Relaxed surfaces of AgRbSnMgO4 (P21/c)

Miller indices refer to the conventional cell with roughly a = 12.7 Å, b = 6.4 Å, c = 5.5 Å, beta = 89.7°. A slab's termination, or an adsorbate's site, needn't be the most stable one. Unless it was free, the lattice is the bulk crystal's, which may come from another functional.

A (100) slab (4 Ag, 4 Mg, 16 O, 4 Rb and 4 Sn atoms), relaxed in r2SCAN:
32
Lattice="5.5185 0 0 0 6.3944 0 0 0 28.3704" pbc="T T F"
Rb 1.213 0.546 8.135
Rb 3.972 2.651 8.135
O 3.152 0.773 9.954
O 0.393 2.424 9.954
O 3.224 4.063 10.053
O 0.465 5.529 10.053
Mg 5.027 0.831 11.106
Mg 2.268 2.366 11.106
Sn 5.068 3.956 11.065
Sn 2.308 5.636 11.065
O 1.383 0.765 12.095
O 4.142 2.432 12.095
O 1.368 4.024 12.117
O 4.127 5.568 12.117
Ag 1.386 0.787 14.161
Ag 4.146 2.411 14.161
Ag 1.373 3.984 14.21
Ag 4.132 5.608 14.21
O 1.391 0.826 16.253
O 4.151 2.371 16.253
O 1.376 3.962 16.275
O 4.136 5.63 16.275
Sn 3.21 0.759 17.305
Sn 0.451 2.439 17.305
Mg 3.251 4.028 17.264
Mg 0.492 5.564 17.264
O 5.054 0.865 18.317
O 2.295 2.332 18.317
O 5.125 3.97 18.417
O 2.366 5.621 18.417
Rb 1.546 3.743 20.235
Rb 4.306 5.849 20.235

A (101) slab (12 Ag, 12 Mg, 48 O, 12 Rb and 12 Sn atoms), relaxed in r2SCAN:
96
Lattice="6.3944 0 0 0 13.7516 0 0 0 30.2486" pbc="T T F"
Rb 3.986 7.157 7.802
O 5.538 12.277 8.121
O 2.423 12.37 8.146
Rb 0.805 7.719 8.275
Sn 3.953 11.154 8.629
O 2.339 5.045 8.673
O 2.462 9.76 8.736
Mg 0.824 11.27 8.654
O 5.624 5.151 8.765
Ag 2.403 0.511 8.936
Ag 5.587 0.491 8.897
O 5.486 9.686 8.896
Sn 0.768 3.91 9.248
Mg 4.015 3.87 9.299
O 5.651 2.533 9.494
O 2.357 2.502 9.598
O 0.762 11.247 10.648
O 4.015 11.255 10.676
Sn 5.631 9.917 11
Mg 2.35 9.968 11.028
Rb 2.411 6.521 11.087
Rb 5.572 6.387 11.194
O 0.851 4.075 11.301
O 3.948 4.057 11.33
O 0.757 8.602 11.32
O 4.038 8.622 11.428
Ag 0.785 13.189 11.385
Ag 3.998 13.218 11.434
Sn 2.446 2.7 11.711
Mg 5.56 2.677 11.71
O 0.837 1.406 12.122
O 3.976 1.417 12.131
O 2.418 10.169 13.101
O 5.56 10.165 13.091
Mg 0.841 8.9 13.519
Sn 3.943 8.871 13.522
O 2.338 2.962 13.796
O 5.652 2.96 13.849
Rb 4.009 5.188 13.831
Rb 0.815 5.349 13.799
O 2.448 7.52 13.874
O 5.533 7.521 13.927
Ag 2.391 12.095 13.862
Ag 5.605 12.118 13.882
Sn 0.751 1.612 14.225
Mg 4.047 1.58 14.23
O 2.359 0.299 14.635
O 5.631 0.3 14.644
O 0.763 9.079 15.605
O 4.036 9.08 15.613
Mg 2.348 7.799 16.019
Sn 5.643 7.767 16.024
O 0.861 1.858 16.321
O 3.947 1.86 16.375
Rb 5.579 4.031 16.45
Rb 2.385 4.191 16.418
O 0.742 6.419 16.4
Ag 0.79 11.012 16.367
Ag 4.004 11.036 16.386
O 4.056 6.417 16.453
Sn 2.451 0.508 16.726
Mg 5.554 0.479 16.729
O 3.977 12.962 17.147
O 0.834 12.965 17.157
O 2.418 7.962 18.117
O 5.558 7.973 18.127
Mg 0.834 6.702 18.539
Sn 3.949 6.679 18.538
O 2.357 0.757 18.821
Ag 2.396 9.912 18.815
O 5.637 0.777 18.929
O 2.446 5.322 18.919
O 5.543 5.305 18.947
Ag 5.609 9.942 18.864
Rb 0.822 2.992 19.054
Rb 3.983 2.858 19.161
Sn 0.764 13.214 19.248
Mg 4.045 13.163 19.221
O 2.38 11.876 19.572
O 5.633 11.884 19.6
O 4.038 6.877 20.65
O 0.744 6.846 20.755
Mg 2.379 5.509 20.95
Sn 5.626 5.469 21.001
Ag 3.991 8.868 21.312
Ag 0.807 8.888 21.351
O 0.908 13.445 21.353
O 0.771 4.228 21.483
O 3.933 13.371 21.512
O 4.056 4.334 21.576
Mg 5.571 11.861 21.595
Sn 2.441 11.977 21.62
Rb 5.589 1.66 21.973
O 3.972 10.761 22.103
O 0.856 10.853 22.127
Rb 2.408 2.223 22.447

A (22-1) slab (20 Ag, 20 Mg, 80 O, 20 Rb and 20 Sn atoms), relaxed in r2SCAN:
160
Lattice="12.7555 0 0 3.1445 13.7997 0 0 0 27.7666" pbc="T T F"
Rb 13.544 7.409 7.777
O 8.829 2.614 8.106
Rb 10.35 7.394 8.131
Rb 7.133 7.477 8.104
O 2.315 2.539 8.177
O 5.575 2.507 8.216
Rb 3.958 7.328 8.227
O 11.966 2.491 8.263
O 11.92 5.091 8.424
Sn 10.372 3.723 8.649
Mg 4.006 3.588 8.683
Mg 7.102 3.619 8.66
Sn 13.578 3.754 8.676
O 2.221 9.688 8.711
O 8.842 9.79 8.732
O 2.227 5.218 8.799
O 5.562 9.675 8.802
O 11.913 9.767 8.752
Ag 5.638 0.622 8.926
Ag 8.788 0.645 8.884
O 5.601 5.184 8.933
Ag 11.948 0.52 8.975
Ag 2.352 0.597 8.956
O 8.891 5.19 8.955
Mg 7.061 10.931 9.246
Mg 4.021 10.913 9.272
Sn 10.324 11.006 9.278
Sn 13.565 10.971 9.309
O 11.928 12.341 9.377
O 15.092 12.308 9.503
O 5.565 12.389 9.593
O 8.806 12.397 9.603
O 7.224 3.64 10.706
O 10.395 3.628 10.687
O 3.956 3.677 10.695
O 13.465 3.681 10.679
Sn 5.552 4.945 10.956
Mg 2.345 4.963 11.011
Sn 8.793 4.986 11.082
Rb 2.409 8.452 11.145
Rb 11.942 8.376 11.212
Rb 5.588 8.523 11.208
Mg 11.968 4.926 11.271
O 7.168 6.267 11.345
Rb 8.73 8.452 11.257
O 10.325 10.828 11.308
O 13.477 10.816 11.305
Ag 7.202 1.65 11.397
Ag 0.778 1.714 11.402
Ag 3.988 1.706 11.371
Ag 10.394 1.651 11.436
O 4.018 6.298 11.444
O 10.351 6.263 11.404
O 3.989 10.847 11.355
O 7.19 10.878 11.354
O 13.532 6.288 11.526
Sn 5.521 12.191 11.638
Sn 8.76 12.245 11.748
Mg 15.114 12.2 11.653
Mg 11.976 12.236 11.788
O 3.967 13.53 12.113
O 7.132 13.508 12.055
O 10.347 13.486 12.083
O 13.55 13.51 12.152
O 5.569 4.723 13.075
O 8.76 4.741 13.116
O 2.42 4.76 13.179
O 11.976 4.76 13.272
Mg 7.188 6.042 13.59
Mg 10.339 6.02 13.572
Sn 13.555 6.044 13.555
Sn 4.025 6.065 13.56
Ag 2.422 2.776 13.826
Rb 13.587 9.717 13.839
O 5.521 11.964 13.752
O 8.753 11.952 13.773
Ag 5.61 2.769 13.868
Ag 8.782 2.812 13.899
Ag 11.97 2.806 13.94
O 2.399 7.38 13.888
O 5.548 7.391 13.89
Rb 3.949 9.664 13.928
Rb 7.131 9.663 13.916
Rb 10.405 9.718 13.85
O 11.989 11.99 13.877
O 15.137 12.001 13.879
O 8.784 7.429 13.993
O 12.015 7.418 14.014
Sn 3.981 13.337 14.212
Mg 10.348 13.339 14.177
Sn 13.511 13.316 14.207
Mg 7.197 13.361 14.195
O 2.416 0.821 14.495
O 11.972 0.821 14.587
O 5.632 0.84 14.651
O 8.822 0.858 14.692
O 3.986 5.871 15.615
O 7.189 5.895 15.684
O 10.404 5.873 15.711
O 13.569 5.851 15.653
Mg 5.56 7.146 15.979
Sn 8.777 7.136 16.018
Mg 2.422 7.181 16.113
Sn 12.015 7.19 16.128
O 4.004 13.093 16.241
Ag 3.998 3.931 16.331
O 13.518 13.083 16.323
Ag 7.19 3.932 16.37
Ag 10.404 3.875 16.396
Ag 13.614 3.867 16.365
O 10.346 8.503 16.412
O 13.547 8.534 16.411
O 7.185 13.118 16.362
O 10.368 13.114 16.421
Mg 2.424 0.656 16.495
O 4.059 8.565 16.462
O 7.211 8.553 16.458
Rb 8.806 10.93 16.51
Rb 11.948 10.858 16.558
Rb 15.127 10.929 16.622
Rb 5.594 11.005 16.555
Sn 5.599 0.596 16.685
Sn 8.839 0.636 16.81
Mg 12.047 0.619 16.755
O 0.927 1.901 17.088
O 7.168 1.942 17.061
O 10.436 1.905 17.071
O 3.996 1.954 17.08
O 8.73 6.984 18.163
O 11.971 6.992 18.173
O 2.444 7.073 18.264
O 5.609 7.04 18.389
Sn 3.972 8.41 18.458
Sn 7.213 8.375 18.489
Mg 10.476 8.45 18.521
Mg 13.515 8.468 18.494
O 5.5 0.392 18.811
O 8.791 0.397 18.834
Ag 8.754 4.959 18.84
Ag 12.039 4.984 18.81
Ag 2.443 5.061 18.792
Ag 5.604 4.936 18.883
O 12.165 0.363 18.967
O 5.623 9.614 19.015
O 8.694 9.591 19.034
O 11.974 9.706 18.965
Sn 0.814 1.828 19.091
Sn 4.019 1.858 19.117
Mg 7.29 1.962 19.106
Mg 10.385 1.993 19.083
O 2.559 9.693 19.055
O 2.472 0.49 19.343
O 2.425 3.091 19.504
Rb 13.578 12.053 19.54
O 12.076 3.043 19.59
O 8.817 3.074 19.551
Rb 7.186 11.987 19.635
O 5.563 2.968 19.661
Rb 10.403 11.904 19.663
Rb 3.992 11.972 19.989

A (11-1) slab (12 Ag, 12 Mg, 48 O, 12 Rb and 12 Sn atoms), relaxed in r2SCAN:
96
Lattice="8.4464 0 0 -3.6516 13.3165 0 0 0 28.1586" pbc="T T F"
Rb 4.986 6.421 7.395
O 6.088 4.318 8.103
O 2.767 2.253 8.158
Mg 4.431 3.299 8.44
Ag 2.613 0.275 8.833
Rb 2.003 7.28 8.831
O 3.198 4.813 8.973
O -0.161 2.511 9.12
Sn 1.609 3.522 9.226
O 3.917 9.484 9.214
O -1.157 11.567 9.312
Mg -2.886 10.659 9.575
Ag 8.155 0.581 9.848
O 0.307 5.047 9.775
Sn 6.942 3.902 9.877
O 5.18 2.823 10.194
Rb -0.931 7.408 10.201
O 0.983 9.56 10.304
Sn 2.74 10.613 10.435
O 4.325 11.917 10.407
Ag 5.137 0.829 10.726
O 5.831 5.369 10.975
O 2.166 3.196 11.123
Mg 3.939 4.279 11.104
Sn -0.375 11.011 11.119
O 1.44 12.082 11.124
O -2.071 9.84 11.213
Rb 4.485 7.707 11.318
Ag 2.143 1.178 11.698
O -0.861 3.495 11.899
Mg 0.979 4.588 12.081
O 2.772 5.733 12.064
O -1.531 12.444 12.22
O 3.299 10.2 12.313
Mg 5.039 11.451 12.325
Ag 7.557 1.507 12.632
Rb 1.468 8.031 12.582
Sn 6.433 4.906 12.937
O -0.316 6.051 12.877
O 4.607 3.837 13.049
O 0.221 10.588 13.14
Mg 2.107 11.74 13.256
O 3.872 12.841 13.302
Ag 4.555 1.805 13.589
Rb -1.549 8.455 13.559
O 5.149 6.346 13.874
O 1.579 4.182 14.03
Sn 3.332 5.251 13.973
O 0.845 13.117 14.128
Sn -0.908 12.048 14.186
O -2.724 10.952 14.285
Ag 1.522 2.177 14.569
Rb 3.973 8.844 14.599
O 7 4.458 14.857
Mg 0.318 5.559 14.903
O 2.204 6.711 15.019
O 1.469 0.146 15.11
Sn 4.438 12.392 15.221
O 2.741 11.248 15.282
Ag 6.966 2.475 15.526
Rb 0.957 9.268 15.577
Mg 5.832 5.848 15.833
O -0.875 7.098 15.845
O 3.955 4.855 15.939
O -0.347 11.566 16.095
Mg 1.446 12.711 16.077
O 6.937 0.487 16.26
Ag 3.934 2.804 16.461
Rb -2.06 9.592 16.84
O 4.495 7.459 16.945
O 3.91 0.787 17.036
O 0.985 5.217 17.034
Sn 2.8 6.288 17.039
Mg -1.514 13.02 17.054
O 5.041 11.93 17.183
Ag 0.94 3.153 17.432
Sn -0.315 6.686 17.724
O 6.547 5.382 17.752
O 1.441 7.739 17.855
O 0.897 1.159 17.965
Rb 3.355 9.891 17.958
Sn 7.581 0.08 18.282
Ag 6.368 3.401 18.31
O 2.118 12.252 18.383
Mg 5.311 6.64 18.583
O 3.581 5.732 18.847
Sn 4.468 0.46 18.932
O -1.492 7.815 18.944
O 6.237 1.471 19.038
O -0.773 12.486 19.185
Ag 3.463 3.707 19.325
Rb 0.421 10.019 19.327
Mg 1.645 0.684 19.719
O 3.309 1.729 20.001
O 4.783 12.981 20.055
Rb -2.561 10.878 20.764
